Relaxed surfaces of Zr2CoNi (Fm-3m)

Miller indices refer to the conventional cell with roughly a = 6.4 Å. A slab's termination, or an adsorbate's site, needn't be the most stable one. Unless it was free, the lattice is the bulk crystal's, which may come from another functional.

A (110) slab (5 Co, 5 Ni and 10 Zr atoms, net moment 1 μB), relaxed in r2SCAN:
20
Lattice="4.5311 0 0 0 6.4079 0 0 0 24.0621" pbc="T T F"
Zr 2.266 1.582 7.441
Zr 2.266 4.826 7.441
Co 0 0 7.745
Ni 0 3.204 7.794
Ni 2.266 0 9.554
Co 2.266 3.204 9.689
Zr 0 1.591 9.782
Zr 0 4.817 9.782
Co 0 0 12.031
Zr 2.266 1.591 12.031
Ni 0 3.204 12.031
Zr 2.266 4.817 12.031
Zr 0 1.591 14.28
Zr 0 4.817 14.28
Co 2.266 3.204 14.373
Ni 2.266 0 14.508
Co 0 0 16.317
Ni 0 3.204 16.268
Zr 2.266 1.582 16.621
Zr 2.266 4.826 16.621

A (531) slab (10 Co, 10 Ni and 20 Zr atoms, net moment 1.7 μB), relaxed in r2SCAN with the first 16 atoms held:
40
Lattice="7.848 0 0 -1.308 7.7383 0 0 0 25.5606" pbc="T T F"
Co 3.924 5.97 10.749
Zr 3.924 0.663 11.02
Ni 2.616 3.095 11.291
Zr 1.308 5.527 11.562
Co 1.308 0.221 11.833
Zr 0 2.653 12.103
Ni 6.54 5.085 12.374
Zr 5.232 7.517 12.645
Co 5.232 2.211 12.916
Zr 3.924 4.643 13.186
Ni 2.616 7.075 13.457
Zr 2.616 1.769 13.728
Co 1.308 4.201 13.999
Zr 0 6.633 14.27
Ni 0 1.327 14.54
Zr 6.54 3.759 14.811
Co 7.538 0.253 7.795
Zr 6.514 2.594 7.905
Zr 3.853 7.403 8.295
Ni 4.97 4.902 8.415
Zr 2.521 4.394 8.841
Co 4.072 2.095 8.864
Zr 1.362 1.497 9.296
Ni 1.44 6.818 9.386
Co 0.02 3.846 9.792
Zr 6.576 6.391 9.802
Ni 6.544 1.103 10.144
Zr 5.218 3.562 10.553
Co 5.251 6.153 15.149
Zr 5.257 0.874 15.256
Ni 3.886 3.344 15.955
Zr 2.582 5.801 16.036
Co 2.61 0.587 16.059
Ni -0.138 5.318 16.445
Zr 1.255 2.919 16.478
Zr 0.12 0.033 17.002
Co 6.385 2.348 17.013
Ni 4.216 7.272 17.4
Zr 5.33 4.789 17.515
Zr 4.019 1.64 17.923

A (531) slab (10 Co, 10 Ni and 20 Zr atoms, net moment 3.5 μB), relaxed in r2SCAN with the first 16 atoms held:
40
Lattice="7.848 0 0 -1.308 7.7383 0 0 0 25.5606" pbc="T T F"
Zr 3.924 7.296 10.749
Co 3.924 1.99 11.02
Zr 2.616 4.422 11.291
Ni 1.308 6.854 11.562
Zr 1.308 1.548 11.833
Co 0 3.98 12.103
Zr 6.54 6.412 12.374
Ni 6.54 1.105 12.645
Zr 5.232 3.537 12.916
Co 3.924 5.97 13.186
Zr 3.924 0.663 13.457
Ni 2.616 3.095 13.728
Zr 1.308 5.527 13.999
Co 1.308 0.221 14.27
Zr 0 2.653 14.54
Ni 6.54 5.085 14.811
Zr -0.099 1.822 7.672
Zr 5.133 6.253 8.067
Co 6.22 3.814 8.224
Zr 3.82 3.344 8.549
Ni 5.402 0.991 8.586
Zr 2.686 0.334 9.048
Co 2.782 5.759 9.13
Ni 1.414 2.633 9.524
Zr 0.062 5.214 9.461
Co 0.034 0.033 9.772
Zr 6.491 2.505 10.314
Ni 5.202 4.948 10.429
Zr 5.263 7.46 15.024
Co 5.212 2.191 15.409
Zr 3.878 4.7 15.759
Ni 2.581 7.31 15.772
Co 1.192 4.207 16.161
Zr 2.526 1.859 16.254
Ni -0.17 1.191 16.704
Zr 0.112 6.586 16.726
Zr 6.665 3.703 17.236
Co 5.531 6.09 17.199
Zr 5.244 0.71 17.646
Ni 4.25 3.075 17.752

A (331) slab (14 Co, 14 Ni and 28 Zr atoms, net moment 4.3 μB), relaxed in r2SCAN with the first 22 atoms held:
56
Lattice="9.0621 0 0 2.2655 9.8752 0 0 0 25.2905" pbc="T T F"
Zr 2.266 8.836 10.808
Zr 6.797 8.836 10.808
Co 4.531 7.276 11.175
Co 9.062 7.276 11.175
Zr 2.266 5.717 11.543
Zr 6.797 5.717 11.543
Ni 4.531 4.158 11.91
Ni 9.062 4.158 11.91
Zr 2.266 2.599 12.278
Zr 6.797 2.599 12.278
Co 4.531 1.039 12.645
Co 9.062 1.039 12.645
Zr 4.531 9.355 13.013
Zr 9.062 9.355 13.013
Ni 2.266 7.796 13.38
Ni 6.797 7.796 13.38
Zr 4.531 6.237 13.748
Zr 9.062 6.237 13.748
Co 2.266 4.678 14.115
Co 6.797 4.678 14.115
Zr 4.531 3.118 14.483
Zr 9.062 3.118 14.483
Ni 4.531 2.828 7.938
Zr 2.203 1.596 7.969
Zr 6.858 1.586 7.97
Co 4.536 0.102 8.445
Co 9.06 0.063 8.485
Zr 4.525 8.328 8.538
Zr 9.069 8.311 8.539
Ni 2.257 6.82 9.243
Ni 6.805 6.827 9.236
Zr 9.062 5.137 9.287
Zr 4.533 5.17 9.256
Co 2.261 3.621 9.785
Co 6.801 3.62 9.786
Zr 9.061 2.1 10.12
Ni 2.276 0.383 10.239
Ni 6.787 0.372 10.243
Zr 4.532 2.066 10.16
Ni 6.806 1.707 15.048
Zr 9.061 0.013 15.13
Ni 2.255 1.696 15.052
Zr 6.797 9.854 15.171
Co 4.536 8.333 15.506
Co 9.057 8.335 15.505
Ni 4.54 5.134 16.048
Zr 2.264 6.784 16.034
Zr 6.797 6.817 16.003
Ni 9.053 5.127 16.055
Co 4.534 2.016 16.806
Co 9.057 1.977 16.846
Zr 2.272 3.626 16.752
Zr 6.79 3.643 16.752
Zr 2.328 0.483 17.321
Zr 6.735 0.493 17.32
Ni 2.265 9.126 17.352

A (210) slab (16 Co, 16 Ni and 32 Zr atoms, net moment 4.3 μB), relaxed in r2SCAN with the first 20 atoms held:
64
Lattice="6.4079 0 0 0 14.3285 0 0 0 26.4628" pbc="T T F"
Zr 1.602 0.716 11.799
Zr 4.806 0.716 11.799
Zr 1.602 7.881 11.799
Zr 4.806 7.881 11.799
Co 0 5.731 12.515
Ni 3.204 5.731 12.515
Ni 0 12.896 12.515
Co 3.204 12.896 12.515
Zr 1.602 3.582 13.231
Zr 4.806 3.582 13.231
Zr 1.602 10.746 13.231
Zr 4.806 10.746 13.231
Co 0 1.433 13.948
Ni 3.204 1.433 13.948
Ni 0 8.597 13.948
Co 3.204 8.597 13.948
Zr 1.602 6.448 14.664
Zr 4.806 6.448 14.664
Zr 1.602 13.612 14.664
Zr 4.806 13.612 14.664
Zr 1.604 5.962 7.575
Zr 4.804 5.962 7.575
Co 0 4.271 8.546
Ni 0 11.178 8.526
Co 3.204 11.174 8.476
Ni 3.204 4.218 8.567
Zr 1.576 2.095 8.844
Zr 4.832 2.095 8.844
Zr 1.63 9.182 8.962
Zr 4.778 9.182 8.962
Ni 0 6.988 9.361
Co 3.204 6.986 9.545
Ni 3.204 0.142 9.875
Co 0 0.156 9.852
Zr 1.609 12.234 10.249
Zr 4.799 12.234 10.249
Zr 1.585 4.954 10.481
Zr 4.823 4.954 10.481
Ni 0 2.754 10.916
Co 3.204 2.787 11.003
Co 0 10.05 11.072
Ni 3.204 10.164 11.089
Ni 0 4.164 15.373
Co 3.204 4.278 15.39
Co 0 11.542 15.46
Ni 3.204 11.574 15.547
Zr 1.619 9.375 15.982
Zr 4.789 9.375 15.982
Zr 1.595 2.095 16.214
Zr 4.813 2.095 16.214
Ni 0 14.187 16.587
Co 3.204 14.172 16.611
Co 0 7.343 16.918
Ni 3.204 7.34 17.102
Zr 1.574 5.147 17.501
Zr 4.834 5.147 17.501
Zr 1.628 12.233 17.619
Zr 4.78 12.233 17.619
Ni 3.204 3.15 17.936
Ni 0 10.11 17.896
Co 3.204 10.058 17.917
Co 0 3.154 17.987
Zr 1.6 8.367 18.887
Zr 4.808 8.367 18.887

A (211) slab (8 Co, 8 Ni and 16 Zr atoms, net moment 0.9 μB), relaxed in r2SCAN with the first 16 atoms held:
32
Lattice="4.5311 0 0 0 11.0988 0 0 0 24.1561" pbc="T T F"
Co 0 0 10.116
Zr 0 2.775 10.116
Ni 0 5.549 10.116
Zr 0 8.324 10.116
Ni 2.266 1.85 11.424
Zr 2.266 4.625 11.424
Co 2.266 7.399 11.424
Zr 2.266 10.174 11.424
Zr 0 0.925 12.732
Co 0 3.7 12.732
Zr 0 6.474 12.732
Ni 0 9.249 12.732
Co 2.266 0 14.04
Zr 2.266 2.775 14.04
Ni 2.266 5.549 14.04
Zr 2.266 8.324 14.04
Zr 0 4.566 7.599
Zr 0 10.084 7.621
Ni 0 1.744 7.837
Co 0 7.185 7.84
Zr 2.266 1.02 8.735
Zr 2.266 6.553 8.726
Co 2.266 3.843 8.902
Ni 2.266 9.522 8.903
Ni 0 1.577 15.253
Co 0 7.256 15.254
Zr 0 4.545 15.43
Zr 0 10.079 15.421
Co 2.266 3.914 16.316
Ni 2.266 9.355 16.319
Zr 2.266 1.015 16.535
Zr 2.266 6.533 16.557

A (310) slab (11 Co, 11 Ni and 22 Zr atoms, net moment 3.5 μB), relaxed in r2SCAN:
44
Lattice="6.4079 0 0 0 10.1318 0 0 0 25.1318" pbc="T T F"
Zr 1.614 4.656 7.641
Zr 4.794 4.656 7.641
Co 0 9.914 7.727
Ni 3.204 9.929 7.78
Zr 1.574 8.01 8.5
Zr 4.834 8.01 8.5
Ni 0 3.142 8.886
Co 3.204 3.199 8.852
Ni 3.204 5.928 9.265
Zr 1.597 1.038 9.388
Zr 4.811 1.038 9.388
Co 0 5.931 9.435
Ni 0 9.24 10.517
Co 3.204 9.159 10.483
Zr 1.62 4.043 10.705
Zr 4.788 4.043 10.705
Ni 3.204 1.909 11.468
Zr 1.607 7.137 11.471
Zr 4.8 7.137 11.471
Co 0 1.967 11.568
Zr 1.61 0 12.566
Zr 4.798 0 12.566
Ni 0 5.066 12.566
Co 3.204 5.066 12.566
Co 0 8.165 13.564
Zr 1.607 2.994 13.661
Zr 4.8 2.994 13.661
Ni 3.204 8.223 13.664
Zr 1.62 6.089 14.427
Zr 4.788 6.089 14.427
Ni 0 0.892 14.615
Co 3.204 0.973 14.649
Co 0 4.201 15.696
Zr 1.597 9.094 15.744
Zr 4.811 9.094 15.744
Ni 3.204 4.203 15.867
Ni 0 6.99 16.246
Co 3.204 6.932 16.28
Zr 1.574 2.121 16.632
Zr 4.834 2.121 16.632
Co 0 0.218 17.405
Ni 3.204 0.202 17.352
Zr 1.614 5.476 17.491
Zr 4.794 5.476 17.491

A (210) slab (8 Co, 8 Ni and 16 Zr atoms, net moment 2.4 μB), relaxed in r2SCAN with the first 12 atoms held:
32
Lattice="6.4079 0 0 -3.204 7.1643 0 0 0 25.7464" pbc="T T F"
Ni 0 2.866 11.082
Co 3.204 2.866 11.082
Zr 1.602 0.716 11.799
Zr 4.806 0.716 11.799
Co 0 5.731 12.515
Ni 3.204 5.731 12.515
Zr -1.602 3.582 13.231
Zr 1.602 3.582 13.231
Co 0 1.433 13.948
Ni 3.204 1.433 13.948
Zr -1.602 6.448 14.664
Zr 1.602 6.448 14.664
Zr -1.6 6.153 7.603
Zr 1.6 6.153 7.603
Co 0 4.438 8.551
Ni 3.204 4.377 8.569
Zr 1.586 2.228 8.862
Zr 4.822 2.228 8.862
Ni 3.204 0.115 9.344
Co 0 0.019 9.541
Zr -1.583 5.049 10.472
Zr 1.583 5.049 10.472
Co 3.204 4.302 15.426
Ni 0 4.293 15.478
Zr 1.596 2.131 16.201
Zr 4.812 2.131 16.201
Co 0 7.077 16.564
Ni 3.204 7.08 16.55
Zr -1.572 5.157 17.537
Zr 1.572 5.157 17.537
Ni 3.204 3.198 17.947
Co 0 3.184 17.976

A (331) slab (7 Co, 7 Ni and 14 Zr atoms, net moment 2 μB), relaxed in r2SCAN with the first 10 atoms held:
28
Lattice="4.5311 0 0 2.2655 9.8752 0 0 0 24.923" pbc="T T F"
Co 4.531 7.276 10.808
Zr 2.266 5.717 11.175
Ni 4.531 4.158 11.543
Zr 2.266 2.599 11.91
Co 4.531 1.039 12.278
Zr 4.531 9.355 12.645
Ni 2.266 7.796 13.013
Zr 4.531 6.237 13.38
Co 2.266 4.678 13.748
Zr 4.531 3.118 14.115
Zr 2.266 1.553 7.683
Co 4.531 0.095 8.137
Zr 4.531 8.295 8.182
Zr 4.531 5.148 8.919
Ni 2.266 6.822 8.876
Co 2.266 3.623 9.464
Zr 4.531 2.111 9.749
Ni 2.266 0.325 9.898
Zr 2.266 8.85 10.461
Ni 2.266 1.655 14.69
Zr 4.531 0.011 14.776
Co 4.531 8.324 15.212
Zr 2.266 6.765 15.65
Ni 4.531 5.118 15.683
Zr 2.266 3.625 16.388
Co 4.531 2.02 16.479
Zr 2.266 0.524 17.049
Ni 2.266 9.06 16.97
